Relaxed structures from a DFT study of these cases:
- a 2-atom Ag cluster on bare WC(0001), ending in W
- a single Ag adatom on bare WC(0001), ending in W
- a 3-atom Ag cluster on bare WC(0001), ending in W
- a 4-atom Ag cluster on bare WC(0001), ending in W
- a 5-atom Ag cluster on bare WC(0001), ending in W
- a 6-atom Ag cluster on bare WC(0001), ending in W

They can include metastable forms and reference structures, such as a clean host or a free molecule. Learned potentials proposed many of the starting structures, and made any amorphous part.

A slab (AgC36W48), relaxed in r2SCAN+rVV10 with the first 36 atoms held:
85
Lattice="10.0706 0 0 -5.0353 8.7213 0 0 0 27" pbc="T T F"
W 0 0 2
W 5.035 0 2
W 2.518 1.454 2
W 7.553 1.454 2
W 0 2.907 2
W 5.035 2.907 2
W -2.518 4.361 2
W 2.518 4.361 2
W 0 5.814 2
W 5.035 5.814 2
W -2.518 7.268 2
W 2.518 7.268 2
C 1.678 0 3.416
C 6.714 0 3.416
C -0.839 1.454 3.416
C 4.196 1.454 3.416
C 1.678 2.907 3.416
C 6.714 2.907 3.416
C -0.839 4.361 3.416
C 4.196 4.361 3.416
C -3.357 5.814 3.416
C 1.678 5.814 3.416
C -0.839 7.268 3.416
C 4.196 7.268 3.416
W 0 0 4.833
W 5.035 0 4.833
W 2.518 1.454 4.833
W 7.553 1.454 4.833
W 0 2.907 4.833
W 5.035 2.907 4.833
W -2.518 4.361 4.833
W 2.518 4.361 4.833
W 0 5.814 4.833
W 5.035 5.814 4.833
W -2.518 7.268 4.833
W 2.518 7.268 4.833
C 1.679 -0.001 6.254
C 6.714 0 6.252
C -0.839 1.453 6.252
C 4.197 1.455 6.252
C 1.679 2.908 6.252
C 6.714 2.908 6.254
C -0.84 4.361 6.254
C 4.197 4.362 6.254
C -3.357 5.814 6.259
C 1.677 5.814 6.252
C -0.84 7.268 6.254
C 4.197 7.267 6.254
W 5.036 0.002 7.666
W 2.519 1.456 7.665
W 7.554 1.452 7.666
W 0.001 2.905 7.665
W 5.036 2.908 7.668
W -2.518 4.36 7.674
W 2.515 4.361 7.666
W -0.002 5.814 7.668
W 5.035 5.814 7.674
W -2.518 7.268 7.674
W 2.515 7.268 7.665
W -5.035 8.72 7.668
C 1.678 0.008 9.101
C 6.714 0 9.1
C -0.836 1.447 9.101
C 4.2 1.46 9.101
C 1.678 2.907 9.1
C 6.713 2.898 9.101
C -0.832 4.356 9.101
C 4.188 4.356 9.101
C -3.357 5.814 9.133
C 1.671 5.814 9.101
C -0.832 7.271 9.101
C 4.188 7.272 9.101
W -0.001 0.002 10.46
W 5.037 0.006 10.452
W 7.556 1.449 10.453
W 2.521 1.458 10.452
W 0.002 2.902 10.453
W 5.035 2.906 10.461
W -2.495 4.322 10.466
W 2.512 4.362 10.453
W 0.001 5.814 10.461
W 4.99 5.815 10.466
W -2.496 7.306 10.465
W 2.512 7.267 10.453
Ag 6.713 5.813 12.633

A slab (AgC36W48), relaxed in RPBE with the first 36 atoms held:
85
Lattice="10.0706 0 0 -5.0353 8.7213 0 0 0 27" pbc="T T F"
W 0 0 2
W 5.035 0 2
W 2.518 1.454 2
W 7.553 1.454 2
W 0 2.907 2
W 5.035 2.907 2
W -2.518 4.361 2
W 2.518 4.361 2
W 0 5.814 2
W 5.035 5.814 2
W -2.518 7.268 2
W 2.518 7.268 2
C 1.678 0 3.416
C 6.714 0 3.416
C -0.839 1.454 3.416
C 4.196 1.454 3.416
C 1.678 2.907 3.416
C 6.714 2.907 3.416
C -0.839 4.361 3.416
C 4.196 4.361 3.416
C -3.357 5.814 3.416
C 1.678 5.814 3.416
C -0.839 7.268 3.416
C 4.196 7.268 3.416
W 0 0 4.833
W 5.035 0 4.833
W 2.518 1.454 4.833
W 7.553 1.454 4.833
W 0 2.907 4.833
W 5.035 2.907 4.833
W -2.518 4.361 4.833
W 2.518 4.361 4.833
W 0 5.814 4.833
W 5.035 5.814 4.833
W -2.518 7.268 4.833
W 2.518 7.268 4.833
C 1.679 0 6.274
C 6.714 0 6.271
C -0.838 1.452 6.272
C 4.197 1.455 6.272
C 1.679 2.907 6.271
C 6.715 2.908 6.274
C -0.84 4.36 6.274
C 4.196 4.362 6.274
C -3.357 5.814 6.279
C 1.677 5.814 6.272
C -0.84 7.268 6.274
C 4.196 7.267 6.274
W 5.036 0.003 7.701
W 2.519 1.456 7.701
W 7.554 1.452 7.701
W 0.001 2.905 7.701
W 5.036 2.909 7.703
W -2.517 4.36 7.71
W 2.515 4.361 7.701
W -0.002 5.814 7.703
W 5.034 5.814 7.71
W -2.517 7.269 7.709
W 2.515 7.268 7.701
W -5.034 8.72 7.703
C 1.678 0.008 9.156
C 6.714 0 9.153
C -0.836 1.447 9.155
C 4.2 1.461 9.155
C 1.678 2.908 9.153
C 6.714 2.899 9.156
C -0.832 4.356 9.156
C 4.189 4.357 9.156
C -3.357 5.814 9.185
C 1.671 5.814 9.155
C -0.832 7.272 9.156
C 4.189 7.272 9.156
W -0.001 0.001 10.528
W 5.037 0.006 10.52
W 7.557 1.449 10.521
W 2.522 1.458 10.52
W 0.002 2.901 10.52
W 5.035 2.906 10.528
W -2.498 4.328 10.535
W 2.512 4.362 10.52
W 0.001 5.814 10.528
W 4.997 5.814 10.535
W -2.499 7.301 10.535
W 2.512 7.267 10.52
Ag -3.357 5.814 12.795

A slab (AgC36W48), relaxed in PBEsol with the first 36 atoms held:
85
Lattice="10.0706 0 0 -5.0353 8.7213 0 0 0 27" pbc="T T F"
W 0 0 2
W 5.035 0 2
W 2.518 1.454 2
W 7.553 1.454 2
W 0 2.907 2
W 5.035 2.907 2
W -2.518 4.361 2
W 2.518 4.361 2
W 0 5.814 2
W 5.035 5.814 2
W -2.518 7.268 2
W 2.518 7.268 2
C 1.678 0 3.416
C 6.714 0 3.416
C -0.839 1.454 3.416
C 4.196 1.454 3.416
C 1.678 2.907 3.416
C 6.714 2.907 3.416
C -0.839 4.361 3.416
C 4.196 4.361 3.416
C -3.357 5.814 3.416
C 1.678 5.814 3.416
C -0.839 7.268 3.416
C 4.196 7.268 3.416
W 0 0 4.833
W 5.035 0 4.833
W 2.518 1.454 4.833
W 7.553 1.454 4.833
W 0 2.907 4.833
W 5.035 2.907 4.833
W -2.518 4.361 4.833
W 2.518 4.361 4.833
W 0 5.814 4.833
W 5.035 5.814 4.833
W -2.518 7.268 4.833
W 2.518 7.268 4.833
C 1.679 -0.001 6.249
C 6.714 0 6.247
C -0.839 1.452 6.247
C 4.197 1.455 6.247
C 1.679 2.907 6.247
C 6.715 2.908 6.249
C -0.841 4.36 6.249
C 4.196 4.362 6.249
C 1.677 5.814 6.247
C -0.84 7.268 6.249
C 4.196 7.267 6.249
C -3.357 5.814 6.255
W 5.036 0.002 7.657
W 2.519 1.456 7.657
W 7.554 1.452 7.657
W 0.001 2.905 7.657
W 5.036 2.909 7.659
W -2.517 4.36 7.666
W 2.515 4.361 7.657
W -0.002 5.814 7.659
W 5.035 5.814 7.666
W -2.517 7.269 7.666
W 2.515 7.268 7.657
W -5.034 8.72 7.659
C 1.678 0.008 9.09
C 6.714 0 9.088
C -0.835 1.447 9.09
C 4.2 1.461 9.09
C 1.678 2.907 9.088
C 6.713 2.899 9.09
C -0.832 4.357 9.09
C 4.189 4.356 9.09
C -3.357 5.814 9.123
C 1.67 5.814 9.09
C -0.832 7.272 9.09
C 4.189 7.272 9.09
W -0.001 0.001 10.441
W 5.037 0.006 10.432
W 7.557 1.449 10.433
W 2.522 1.458 10.432
W 0.002 2.901 10.433
W 5.035 2.906 10.441
W -2.495 4.322 10.448
W 2.512 4.362 10.433
W 0.001 5.814 10.441
W 4.991 5.814 10.448
W -2.496 7.306 10.448
W 2.512 7.266 10.433
Ag -3.357 5.814 12.586

A slab (Ag2C36W48), relaxed in r2SCAN+rVV10 with the first 36 atoms held:
86
Lattice="10.0706 0 0 -5.0353 8.7213 0 0 0 27" pbc="T T F"
W 0 0 2
W 5.035 0 2
W 2.518 1.454 2
W 7.553 1.454 2
W 0 2.907 2
W 5.035 2.907 2
W -2.518 4.361 2
W 2.518 4.361 2
W 0 5.814 2
W 5.035 5.814 2
W -2.518 7.268 2
W 2.518 7.268 2
C 1.678 0 3.416
C 6.714 0 3.416
C -0.839 1.454 3.416
C 4.196 1.454 3.416
C 1.678 2.907 3.416
C 6.714 2.907 3.416
C -0.839 4.361 3.416
C 4.196 4.361 3.416
C -3.357 5.814 3.416
C 1.678 5.814 3.416
C -0.839 7.268 3.416
C 4.196 7.268 3.416
W 0 0 4.833
W 5.035 0 4.833
W 2.518 1.454 4.833
W 7.553 1.454 4.833
W 0 2.907 4.833
W 5.035 2.907 4.833
W -2.518 4.361 4.833
W 2.518 4.361 4.833
W 0 5.814 4.833
W 5.035 5.814 4.833
W -2.518 7.268 4.833
W 2.518 7.268 4.833
C 1.679 0.001 6.261
C 6.711 0 6.255
C 4.195 1.453 6.262
C 9.23 1.452 6.254
C 1.68 2.904 6.256
C 6.712 2.908 6.254
C -0.838 4.359 6.253
C 4.198 4.362 6.254
C -3.356 5.817 6.255
C 1.679 5.813 6.253
C -0.84 7.269 6.257
C 4.196 7.269 6.254
W 5.033 -0.001 7.673
W 10.068 0 7.67
W 2.518 1.453 7.68
W 7.55 1.454 7.664
W -0.001 2.905 7.665
W 5.036 2.91 7.67
W -2.516 4.361 7.662
W 2.519 4.36 7.665
W 0.002 5.811 7.663
W 5.036 5.817 7.665
W -2.516 7.269 7.673
W 2.516 7.266 7.662
C 4.202 1.46 9.13
C 9.218 1.458 9.1
C 1.674 2.915 9.104
C 6.721 2.913 9.098
C -0.834 4.354 9.098
C 4.199 4.374 9.1
C -3.353 5.815 9.1
C 1.682 5.806 9.098
C -0.834 7.259 9.107
C 4.188 7.265 9.098
C -3.365 8.72 9.131
C 1.676 8.718 9.1
W -2.51 4.364 10.446
W 0.005 5.806 10.446
W 2.511 7.263 10.446
W 2.498 1.488 10.486
W 7.547 1.454 10.455
W -0.006 2.906 10.454
W 5.065 2.947 10.458
W 2.522 4.365 10.454
W 5.038 5.819 10.455
W -2.507 7.228 10.475
W 0.029 8.692 10.475
W 4.986 8.716 10.458
Ag 1.676 0.01 12.66
Ag 4.19 1.461 12.66

A slab (Ag2C36W48), relaxed in r2SCAN+rVV10 with the first 36 atoms held:
86
Lattice="10.0706 0 0 -5.0353 8.7213 0 0 0 27" pbc="T T F"
W 0 0 2
W 5.035 0 2
W 2.518 1.454 2
W 7.553 1.454 2
W 0 2.907 2
W 5.035 2.907 2
W -2.518 4.361 2
W 2.518 4.361 2
W 0 5.814 2
W 5.035 5.814 2
W -2.518 7.268 2
W 2.518 7.268 2
C 1.678 0 3.416
C 6.714 0 3.416
C -0.839 1.454 3.416
C 4.196 1.454 3.416
C 1.678 2.907 3.416
C 6.714 2.907 3.416
C -0.839 4.361 3.416
C 4.196 4.361 3.416
C -3.357 5.814 3.416
C 1.678 5.814 3.416
C -0.839 7.268 3.416
C 4.196 7.268 3.416
W 0 0 4.833
W 5.035 0 4.833
W 2.518 1.454 4.833
W 7.553 1.454 4.833
W 0 2.907 4.833
W 5.035 2.907 4.833
W -2.518 4.361 4.833
W 2.518 4.361 4.833
W 0 5.814 4.833
W 5.035 5.814 4.833
W -2.518 7.268 4.833
W 2.518 7.268 4.833
C 1.677 0 6.253
C 6.714 0 6.259
C -0.84 1.454 6.258
C 4.195 1.453 6.255
C 1.677 2.907 6.254
C 6.714 2.907 6.258
C -0.839 4.362 6.257
C 4.197 4.359 6.253
C -3.356 5.813 6.254
C 1.679 5.816 6.255
C -0.838 7.269 6.255
C 4.196 7.267 6.255
W 5.034 0 7.671
W 2.515 1.453 7.664
W 7.553 1.454 7.673
W 0.001 2.909 7.67
W 5.035 2.906 7.669
W -2.516 4.363 7.67
W 2.519 4.36 7.664
W 0.001 5.816 7.669
W 5.036 5.812 7.664
W -2.519 7.269 7.663
W 2.518 7.267 7.671
W 5.034 8.72 7.669
C -0.83 1.456 9.112
C 4.187 1.457 9.105
C 1.683 2.908 9.096
C 6.711 2.916 9.112
C -0.834 4.371 9.114
C 4.197 4.353 9.101
C -3.359 5.819 9.096
C 1.68 5.811 9.103
C -0.843 7.268 9.103
C 4.204 7.262 9.105
C -3.364 8.718 9.101
C 1.674 8.714 9.119
W 2.509 1.452 10.448
W 2.517 4.356 10.449
W 5.038 5.807 10.449
W -2.522 7.266 10.449
W 7.561 1.467 10.464
W 0.024 2.915 10.466
W 5.023 2.909 10.463
W -2.523 4.386 10.466
W 0.006 5.825 10.464
W 2.532 7.237 10.467
W -5.028 8.712 10.462
W -0.034 8.718 10.467
Ag 6.776 0.105 12.663
Ag 8.316 2.779 12.717

A slab (Ag2C36W48), relaxed in RPBE with the first 36 atoms held:
86
Lattice="10.0706 0 0 -5.0353 8.7213 0 0 0 27" pbc="T T F"
W 0 0 2
W 5.035 0 2
W 2.518 1.454 2
W 7.553 1.454 2
W 0 2.907 2
W 5.035 2.907 2
W -2.518 4.361 2
W 2.518 4.361 2
W 0 5.814 2
W 5.035 5.814 2
W -2.518 7.268 2
W 2.518 7.268 2
C 1.678 0 3.416
C 6.714 0 3.416
C -0.839 1.454 3.416
C 4.196 1.454 3.416
C 1.678 2.907 3.416
C 6.714 2.907 3.416
C -0.839 4.361 3.416
C 4.196 4.361 3.416
C -3.357 5.814 3.416
C 1.678 5.814 3.416
C -0.839 7.268 3.416
C 4.196 7.268 3.416
W 0 0 4.833
W 5.035 0 4.833
W 2.518 1.454 4.833
W 7.553 1.454 4.833
W 0 2.907 4.833
W 5.035 2.907 4.833
W -2.518 4.361 4.833
W 2.518 4.361 4.833
W 0 5.814 4.833
W 5.035 5.814 4.833
W -2.518 7.268 4.833
W 2.518 7.268 4.833
C 1.679 0.001 6.28
C 6.711 0 6.273
C 4.195 1.454 6.28
C 9.229 1.453 6.272
C 1.68 2.905 6.276
C 6.713 2.908 6.272
C -0.838 4.359 6.271
C 4.198 4.362 6.272
C -3.355 5.816 6.273
C 1.679 5.813 6.271
C -0.839 7.267 6.275
C 4.196 7.269 6.272
W 10.067 0.001 7.705
W 2.518 1.454 7.718
W 7.549 1.454 7.7
W -0.001 2.905 7.701
W 5.036 2.911 7.705
W -2.515 4.361 7.698
W 2.52 4.36 7.701
W 0.002 5.81 7.698
W 5.037 5.818 7.7
W -2.515 7.269 7.708
W 2.516 7.266 7.698
W -0.002 8.72 7.708
C 4.201 1.46 9.178
C 9.219 1.458 9.152
C 1.675 2.912 9.162
C 6.72 2.912 9.151
C -0.833 4.354 9.151
C 4.198 4.374 9.152
C -3.353 5.817 9.153
C 1.681 5.806 9.151
C -0.834 7.26 9.161
C 4.189 7.265 9.151
C -3.365 8.72 9.178
C 1.674 8.719 9.153
W 7.548 1.453 10.522
W -0.006 2.906 10.522
W 5.061 2.94 10.524
W -2.511 4.364 10.513
W 2.522 4.365 10.522
W 0.004 5.807 10.513
W 5.038 5.818 10.522
W -2.511 7.238 10.544
W 2.511 7.264 10.513
W 0.023 8.701 10.543
W 4.994 8.716 10.524
W 2.505 1.475 10.566
Ag 1.649 0.003 12.83
Ag 4.208 1.48 12.83

A slab (Ag2C36W48), relaxed in PBEsol with the first 36 atoms held:
86
Lattice="10.0706 0 0 -5.0353 8.7213 0 0 0 27" pbc="T T F"
W 0 0 2
W 5.035 0 2
W 2.518 1.454 2
W 7.553 1.454 2
W 0 2.907 2
W 5.035 2.907 2
W -2.518 4.361 2
W 2.518 4.361 2
W 0 5.814 2
W 5.035 5.814 2
W -2.518 7.268 2
W 2.518 7.268 2
C 1.678 0 3.416
C 6.714 0 3.416
C -0.839 1.454 3.416
C 4.196 1.454 3.416
C 1.678 2.907 3.416
C 6.714 2.907 3.416
C -0.839 4.361 3.416
C 4.196 4.361 3.416
C -3.357 5.814 3.416
C 1.678 5.814 3.416
C -0.839 7.268 3.416
C 4.196 7.268 3.416
W 0 0 4.833
W 5.035 0 4.833
W 2.518 1.454 4.833
W 7.553 1.454 4.833
W 0 2.907 4.833
W 5.035 2.907 4.833
W -2.518 4.361 4.833
W 2.518 4.361 4.833
W 0 5.814 4.833
W 5.035 5.814 4.833
W -2.518 7.268 4.833
W 2.518 7.268 4.833
C 6.711 0 6.248
C 9.229 1.452 6.248
C 6.713 2.908 6.247
C -0.838 4.359 6.246
C 4.198 4.362 6.248
C -3.355 5.817 6.248
C 1.679 5.813 6.246
C 4.196 7.269 6.248
C 1.679 0.001 6.255
C 4.195 1.454 6.255
C 1.68 2.904 6.25
C -0.84 7.268 6.25
W 5.033 -0.001 7.665
W 10.068 0 7.662
W 2.518 1.454 7.672
W 7.55 1.454 7.657
W -0.001 2.906 7.657
W 5.036 2.91 7.662
W -2.515 4.361 7.654
W 2.519 4.361 7.657
W 0.002 5.811 7.655
W 5.037 5.817 7.657
W -2.516 7.269 7.665
W 2.516 7.266 7.654
C 4.201 1.46 9.114
C 9.219 1.458 9.087
C 1.674 2.914 9.091
C 6.721 2.912 9.085
C -0.834 4.354 9.085
C 4.198 4.374 9.087
C -3.353 5.815 9.087
C 1.681 5.806 9.085
C -0.835 7.26 9.094
C 4.188 7.264 9.085
C -3.365 8.72 9.114
C 1.676 8.719 9.086
W 7.548 1.453 10.435
W -0.006 2.906 10.434
W 5.064 2.943 10.44
W -2.511 4.364 10.426
W 2.522 4.365 10.434
W 0.004 5.806 10.426
W 5.038 5.819 10.435
W 2.511 7.263 10.426
W 4.99 8.714 10.44
W 2.5 1.485 10.469
W -2.51 7.231 10.456
W 0.028 8.696 10.456
Ag 1.69 0.02 12.619
Ag 4.173 1.453 12.619

A slab (Ag3C36W48), relaxed in r2SCAN+rVV10 with the first 36 atoms held:
87
Lattice="10.0706 0 0 -5.0353 8.7213 0 0 0 27" pbc="T T F"
W 0 0 2
W 5.035 0 2
W 2.518 1.454 2
W 7.553 1.454 2
W 0 2.907 2
W 5.035 2.907 2
W -2.518 4.361 2
W 2.518 4.361 2
W 0 5.814 2
W 5.035 5.814 2
W -2.518 7.268 2
W 2.518 7.268 2
C 1.678 0 3.416
C 6.714 0 3.416
C -0.839 1.454 3.416
C 4.196 1.454 3.416
C 1.678 2.907 3.416
C 6.714 2.907 3.416
C -0.839 4.361 3.416
C 4.196 4.361 3.416
C -3.357 5.814 3.416
C 1.678 5.814 3.416
C -0.839 7.268 3.416
C 4.196 7.268 3.416
W 0 0 4.833
W 5.035 0 4.833
W 2.518 1.454 4.833
W 7.553 1.454 4.833
W 0 2.907 4.833
W 5.035 2.907 4.833
W -2.518 4.361 4.833
W 2.518 4.361 4.833
W 0 5.814 4.833
W 5.035 5.814 4.833
W -2.518 7.268 4.833
W 2.518 7.268 4.833
C 1.676 0 6.253
C -0.839 1.454 6.253
C 4.197 1.452 6.253
C 1.68 2.909 6.253
C 6.715 2.906 6.253
C -0.838 4.363 6.253
C 4.196 4.36 6.253
C 1.68 5.818 6.26
C 6.711 5.814 6.253
C -0.84 7.268 6.253
C 4.192 7.268 6.26
C 1.68 8.718 6.26
W 10.069 0.001 7.669
W 2.518 1.454 7.662
W 7.554 1.452 7.669
W 0.001 2.909 7.663
W 5.037 2.905 7.663
W -2.518 4.361 7.662
W 2.519 4.362 7.669
W 0 5.816 7.669
W 5.034 5.814 7.669
W -2.52 7.268 7.663
W 2.518 7.268 7.686
W 0.001 8.72 7.669
C 1.677 0.003 9.097
C 6.712 0.003 9.125
C -0.834 1.462 9.098
C 4.195 1.452 9.097
C 1.681 2.908 9.097
C 6.716 2.907 9.097
C -0.84 4.363 9.097
C 4.201 4.352 9.098
C 1.677 5.811 9.125
C 6.713 5.813 9.097
C -0.849 7.268 9.098
C 4.2 7.268 9.125
W 2.518 1.454 10.446
W -0.001 2.906 10.448
W 5.035 2.909 10.448
W -2.518 4.361 10.446
W -2.516 7.268 10.448
W 0.029 0.026 10.46
W 4.999 0.013 10.46
W 7.56 1.492 10.46
W 2.525 4.323 10.46
W -0.037 5.802 10.46
W 5.064 5.789 10.46
W 2.517 7.268 10.534
Ag 1.696 5.845 12.724
Ag 4.16 7.268 12.723
Ag 1.697 8.69 12.723

A slab (Ag3C36W48), relaxed in r2SCAN+rVV10 with the first 36 atoms held:
87
Lattice="10.0706 0 0 -5.0353 8.7213 0 0 0 27" pbc="T T F"
W 0 0 2
W 5.035 0 2
W 2.518 1.454 2
W 7.553 1.454 2
W 0 2.907 2
W 5.035 2.907 2
W -2.518 4.361 2
W 2.518 4.361 2
W 0 5.814 2
W 5.035 5.814 2
W -2.518 7.268 2
W 2.518 7.268 2
C 1.678 0 3.416
C 6.714 0 3.416
C -0.839 1.454 3.416
C 4.196 1.454 3.416
C 1.678 2.907 3.416
C 6.714 2.907 3.416
C -0.839 4.361 3.416
C 4.196 4.361 3.416
C -3.357 5.814 3.416
C 1.678 5.814 3.416
C -0.839 7.268 3.416
C 4.196 7.268 3.416
W 0 0 4.833
W 5.035 0 4.833
W 2.518 1.454 4.833
W 7.553 1.454 4.833
W 0 2.907 4.833
W 5.035 2.907 4.833
W -2.518 4.361 4.833
W 2.518 4.361 4.833
W 0 5.814 4.833
W 5.035 5.814 4.833
W -2.518 7.268 4.833
W 2.518 7.268 4.833
C 1.679 0.002 6.254
C -0.838 1.455 6.254
C 4.197 1.453 6.254
C 1.68 2.911 6.256
C 6.714 2.906 6.253
C -0.841 4.361 6.254
C 4.196 4.362 6.26
C 1.68 5.814 6.26
C 6.71 5.814 6.256
C -0.841 7.267 6.253
C 4.196 7.267 6.26
C 1.68 8.718 6.256
W 0.002 0.003 7.665
W 2.519 1.455 7.665
W 7.554 1.452 7.664
W 0 2.909 7.664
W 5.037 2.904 7.665
W 2.519 4.363 7.676
W 7.551 4.36 7.664
W -0.003 5.814 7.665
W 5.033 5.814 7.676
W -2.52 7.268 7.664
W 2.519 7.266 7.676
W 0 8.719 7.664
C 1.687 0.008 9.097
C 6.715 -0.001 9.105
C 4.199 1.443 9.098
C -0.837 1.465 9.097
C 1.679 2.909 9.105
C 6.722 2.9 9.097
C -0.85 4.358 9.098
C 4.202 4.35 9.119
C -3.358 5.815 9.105
C 1.666 5.814 9.119
C -0.85 7.271 9.097
C 4.202 7.279 9.119
W 0.017 0.03 10.447
W 5.052 2.878 10.447
W -0.034 5.815 10.447
W 2.524 1.451 10.454
W 7.56 1.457 10.454
W -0.006 2.912 10.454
W 2.498 4.327 10.486
W 7.552 4.354 10.454
W 5.074 5.814 10.487
W -2.518 7.276 10.454
W 2.498 7.302 10.487
W -0.006 8.717 10.453
Ag 4.186 4.377 12.703
Ag 1.697 5.814 12.702
Ag 4.188 7.252 12.703

A slab (Ag3C36W48), relaxed in r2SCAN+rVV10 with the first 36 atoms held:
87
Lattice="10.0706 0 0 -5.0353 8.7213 0 0 0 27" pbc="T T F"
W 0 0 2
W 5.035 0 2
W 2.518 1.454 2
W 7.553 1.454 2
W 0 2.907 2
W 5.035 2.907 2
W -2.518 4.361 2
W 2.518 4.361 2
W 0 5.814 2
W 5.035 5.814 2
W -2.518 7.268 2
W 2.518 7.268 2
C 1.678 0 3.416
C 6.714 0 3.416
C -0.839 1.454 3.416
C 4.196 1.454 3.416
C 1.678 2.907 3.416
C 6.714 2.907 3.416
C -0.839 4.361 3.416
C 4.196 4.361 3.416
C -3.357 5.814 3.416
C 1.678 5.814 3.416
C -0.839 7.268 3.416
C 4.196 7.268 3.416
W 0 0 4.833
W 5.035 0 4.833
W 2.518 1.454 4.833
W 7.553 1.454 4.833
W 0 2.907 4.833
W 5.035 2.907 4.833
W -2.518 4.361 4.833
W 2.518 4.361 4.833
W 0 5.814 4.833
W 5.035 5.814 4.833
W -2.518 7.268 4.833
W 2.518 7.268 4.833
C 1.678 0 6.252
C 6.712 0 6.258
C -0.84 1.454 6.253
C 4.198 1.451 6.255
C 1.679 2.907 6.252
C 6.714 2.907 6.252
C -0.838 4.362 6.253
C 4.196 4.36 6.252
C -3.357 5.815 6.253
C 1.678 5.815 6.254
C -0.838 7.269 6.258
C 4.194 7.268 6.253
W 5.035 0 7.68
W 10.069 0 7.665
W 2.518 1.452 7.666
W 7.553 1.454 7.669
W 0.001 2.908 7.665
W 5.036 2.906 7.666
W -2.517 4.362 7.665
W 2.518 4.359 7.663
W 0 5.816 7.672
W 5.034 5.813 7.665
W -2.518 7.268 7.669
W 2.515 7.268 7.672
C 1.671 0.005 9.098
C 6.717 0.004 9.125
C -0.832 1.455 9.098
C 4.193 1.459 9.105
C 1.682 2.903 9.1
C 6.713 2.916 9.098
C -0.839 4.36 9.101
C 4.197 4.355 9.1
C 1.681 5.809 9.099
C 6.708 5.809 9.098
C -0.844 7.266 9.125
C 4.196 7.267 9.101
W 2.516 4.364 10.446
W 0.005 0.001 10.455
W 5.017 0.032 10.498
W 2.51 1.455 10.456
W 7.578 1.481 10.456
W 0.005 2.907 10.451
W 5.038 2.914 10.456
W 7.551 4.357 10.455
W 0.008 5.782 10.467
W 5.033 5.81 10.451
W 2.541 7.244 10.467
W -2.554 7.259 10.456
Ag 6.655 0.048 12.698
Ag -0.853 7.344 12.697
Ag 0.007 8.709 14.82

A slab (Ag3C36W48), relaxed in r2SCAN+rVV10 with the first 36 atoms held:
87
Lattice="10.0706 0 0 -5.0353 8.7213 0 0 0 27" pbc="T T F"
W 0 0 2
W 5.035 0 2
W 2.518 1.454 2
W 7.553 1.454 2
W 0 2.907 2
W 5.035 2.907 2
W -2.518 4.361 2
W 2.518 4.361 2
W 0 5.814 2
W 5.035 5.814 2
W -2.518 7.268 2
W 2.518 7.268 2
C 1.678 0 3.416
C 6.714 0 3.416
C -0.839 1.454 3.416
C 4.196 1.454 3.416
C 1.678 2.907 3.416
C 6.714 2.907 3.416
C -0.839 4.361 3.416
C 4.196 4.361 3.416
C -3.357 5.814 3.416
C 1.678 5.814 3.416
C -0.839 7.268 3.416
C 4.196 7.268 3.416
W 0 0 4.833
W 5.035 0 4.833
W 2.518 1.454 4.833
W 7.553 1.454 4.833
W 0 2.907 4.833
W 5.035 2.907 4.833
W -2.518 4.361 4.833
W 2.518 4.361 4.833
W 0 5.814 4.833
W 5.035 5.814 4.833
W -2.518 7.268 4.833
W 2.518 7.268 4.833
C 1.677 0 6.254
C 6.715 0.002 6.259
C 4.196 1.453 6.253
C 9.229 1.454 6.259
C 1.678 2.908 6.254
C 6.715 2.905 6.256
C -0.839 4.361 6.253
C 4.197 4.36 6.253
C -3.357 5.813 6.253
C 1.68 5.816 6.254
C -0.839 7.269 6.254
C 4.196 7.269 6.254
W 5.035 0.001 7.67
W 10.068 0.001 7.673
W 2.517 1.454 7.666
W 7.553 1.454 7.68
W 0 2.908 7.67
W 5.036 2.906 7.667
W -2.517 4.36 7.667
W 2.519 4.362 7.665
W 0.001 5.815 7.666
W 5.036 5.813 7.664
W -2.519 7.267 7.665
W 2.518 7.271 7.673
C 1.678 -0.001 9.103
C 6.709 0 9.127
C -0.837 1.458 9.127
C 4.189 1.459 9.1
C 1.685 2.909 9.099
C 6.711 2.912 9.107
C -0.84 4.37 9.1
C 4.2 4.357 9.101
C 1.68 5.816 9.103
C 6.715 5.809 9.101
C -0.844 7.263 9.099
C 4.199 7.263 9.102
W 5.033 5.818 10.447
W 2.522 1.455 10.456
W 7.535 1.484 10.499
W 0.024 2.933 10.457
W 5.028 2.908 10.457
W -2.515 4.368 10.457
W 2.523 4.361 10.451
W -0.003 5.811 10.456
W 2.526 7.237 10.47
W -2.52 7.263 10.452
W -5.012 8.699 10.469
W -0.035 8.713 10.458
Ag 6.701 0.081 12.703
Ag 9.169 1.504 12.702
Ag 7.612 1.353 14.864
